Relaxed crystal structures

Bi2SnS4 (R-3m), relaxed in r2SCAN+rVV10:
{"group": "R-3m", "cell": {"a": 4.036, "c": 38.532}, "sites": [["Sn", "3a", 0, 0, 0], ["Bi", "6c", 0, 0, 0.2407], ["S", "6c", 0, 0, 0.1291], ["S", "6c", 0, 0, 0.3772]]}

Bi2SnS4 (P63mc), relaxed in r2SCAN+rVV10:
{"group": "P6_3mc", "cell": {"a": 4.036, "c": 25.507}, "sites": [["Sn", "2b", "1/3", "2/3", 0.25], ["Bi", "2a", 0, 0, 0.11], ["Bi", "2b", "1/3", "2/3", 0.8899], ["S", "2b", "1/3", "2/3", 0.0547], ["S", "2b", "1/3", "2/3", 0.6837], ["S", "2a", 0, 0, 0.3162], ["S", "2b", "1/3", "2/3", 0.4451]]}

Tl2HgS4 (P-42m), relaxed in r2SCAN+rVV10:
{"group": "P-42m", "cell": {"a": 5.68, "c": 5.707}, "sites": [["Hg", "1a", 0, 0, 0], ["Tl", "2f", 0.5, 0, 0.5], ["S", "4n", 0.2742, 0.2742, 0.2262]]}

Tl2HgS4 (I-42m), relaxed in r2SCAN+rVV10:
{"group": "I-42m", "cell": {"a": 5.666, "c": 11.34}, "sites": [["Hg", "2a", 0, 0, 0], ["Tl", "4d", 0, 0.5, 0.25], ["S", "8i", 0.2779, 0.2779, 0.1121]]}

Tl2MgS4 (Fd-3m), relaxed in r2SCAN+rVV10:
{"group": "Fd-3m", "origin": 2, "cell": {"a": 10.986}, "sites": [["Mg", "8a", 0.125, 0.125, 0.125], ["Tl", "16d", 0.5, 0.5, 0.5], ["S", "32e", 0.255, 0.255, 0.255]]}

Tl2HgS4 (I-42m), relaxed in r2SCAN:
{"group": "I-42m", "cell": {"a": 5.711, "c": 11.541}, "sites": [["Hg", "2a", 0, 0, 0], ["Tl", "4d", 0, 0.5, 0.25], ["S", "8i", 0.2731, 0.2731, 0.1147]]}

Tl2HgS4 (I-42d), relaxed in r2SCAN+rVV10:
{"group": "I-42d", "cell": {"a": 7.797, "c": 12.372}, "sites": [["Hg", "4a", 0, 0, 0], ["Tl", "8d", 0.6169, 0.25, 0.125], ["S", "16e", 0.2405, 0.1164, 0.1238]]}

Tl2HgS4 (Pnma), relaxed in r2SCAN+rVV10:
{"group": "Pnma", "cell": {"a": 13.757, "b": 7.646, "c": 6.614}, "sites": [["Hg", "4a", 0, 0, 0], ["Tl", "4c", 0.0935, 0.25, 0.452], ["Tl", "4c", 0.2706, 0.25, 1.0225], ["S", "4c", 0.0898, 0.25, 0.8297], ["S", "4c", 0.43, 0.25, 0.2339], ["S", "8d", 0.1734, 0.4993, 0.257]]}

Tl2HgS4 (P212121), relaxed in r2SCAN+rVV10:
{"group": "P2_12_12_1", "cell": {"a": 7.078, "b": 10.152, "c": 9.962}, "sites": [["Tl", "4a", 0.0557, 0.1656, 0.1356], ["Tl", "4a", 0.2419, 0.5316, 0.6147], ["Hg", "4a", 0.1522, 0.8049, 0.9796], ["S", "4a", 0.0931, 0.3132, 0.7989], ["S", "4a", 0.1277, 0.1201, 0.7389], ["S", "4a", 0.1229, 0.3484, 0.385], ["S", "4a", 0.1879, 0.9707, 0.372]]}
